Relaxed structures: Fm-3m PbSe(100) on R-3m Ca2AsI(10-14)

2 cells of PbSe(100) on 1 of Ca2AsI(10-14), with [011] along [1-210]; the film is strained by +3.1% and +0.6% in the plane and −0.3% along its normal. The learned potential PET-MAD placed the film on the substrate, for up to three pairs of terminations. DFT then relaxed up to 6 Å on each side of the interface, with the rest of the substrate held and the rest of the film rigid, and the same atoms of each slab alone.

The interface (6 As, 12 Ca, 6 I, 16 Pb and 16 Se atoms), relaxed in r2SCAN+rVV10:
56
Lattice="4.372 0 0 0 8.961 0 0 0 53.76" pbc="T T F"
I 2.186 2.826 6.807
Ca 4.368 5.431 6.842
As 2.182 7.234 6.871
Ca 4.366 0.179 7.119
Ca 2.181 7.485 9.781
As 4.37 0.432 10.003
I 4.372 4.909 10.048
Ca 2.186 2.34 10.203
Ca 0 0.659 12.889
As 2.186 2.562 13.119
I 2.186 7.042 13.119
Ca 0 4.465 13.349
Ca 2.186 2.792 16.018
I 0 0.214 16.247
As 0 4.695 16.247
Ca 2.186 6.598 16.477
Ca 4.369 4.917 19.123
I 2.179 2.298 19.334
As 2.181 6.818 19.407
Ca 4.367 8.697 19.575
I 4.365 4.392 22.288
Ca 2.181 6.995 22.393
As 4.365 0.022 22.475
Ca 2.179 1.922 22.663
Pb 4.355 8.87 25.32
Se 2.176 6.623 25.39
Se 2.181 2.255 25.509
Pb 4.346 4.451 25.728
Pb 2.151 2.133 28.592
Se 4.352 4.468 28.595
Pb 2.151 6.757 28.568
Se 4.346 8.947 28.662
Se 2.153 2.196 31.659
Pb 4.339 4.436 31.659
Se 2.153 6.676 31.659
Pb 4.339 8.916 31.659
Pb 2.153 2.196 34.721
Se 4.339 4.436 34.721
Pb 2.153 6.676 34.721
Se 4.339 8.916 34.721
Se 2.153 2.196 37.783
Pb 4.339 4.436 37.783
Se 2.153 6.676 37.783
Pb 4.339 8.916 37.783
Pb 2.153 2.196 40.846
Se 4.339 4.436 40.846
Pb 2.153 6.676 40.846
Se 4.339 8.916 40.846
Se 2.144 2.183 44.034
Se 2.144 6.663 44.034
Pb 4.334 4.432 44.075
Pb 4.334 8.912 44.075
Pb 2.147 2.207 46.893
Pb 2.147 6.688 46.893
Se 4.332 4.429 46.953
Se 4.332 8.909 46.953

The strained slab of Fm-3m PbSe(100) alone (16 Pb and 16 Se atoms), relaxed in r2SCAN+rVV10:
32
Lattice="4.372 0 0 0 8.961 0 0 0 34.56" pbc="T T F"
Pb 4.34 0.093 6.615
Se 2.135 2.083 6.589
Pb 4.341 4.577 6.616
Se 2.138 6.563 6.592
Pb 2.147 2.174 9.476
Se 4.328 4.376 9.486
Pb 2.147 6.657 9.475
Se 4.327 8.859 9.487
Se 2.153 2.196 12.677
Pb 4.339 4.436 12.677
Se 2.153 6.676 12.677
Pb 4.339 8.916 12.677
Pb 2.153 2.196 15.739
Se 4.339 4.436 15.739
Pb 2.153 6.676 15.739
Se 4.339 8.916 15.739
Se 2.153 2.196 18.802
Pb 4.339 4.436 18.802
Se 2.153 6.676 18.802
Pb 4.339 8.916 18.802
Pb 2.153 2.196 21.864
Se 4.339 4.436 21.864
Pb 2.153 6.676 21.864
Se 4.339 8.916 21.864
Se 2.144 2.183 25.052
Pb 4.334 4.432 25.093
Se 2.144 6.663 25.052
Pb 4.334 8.912 25.093
Pb 2.147 2.207 27.911
Pb 2.147 6.688 27.911
Se 4.332 4.429 27.971
Se 4.332 8.909 27.971
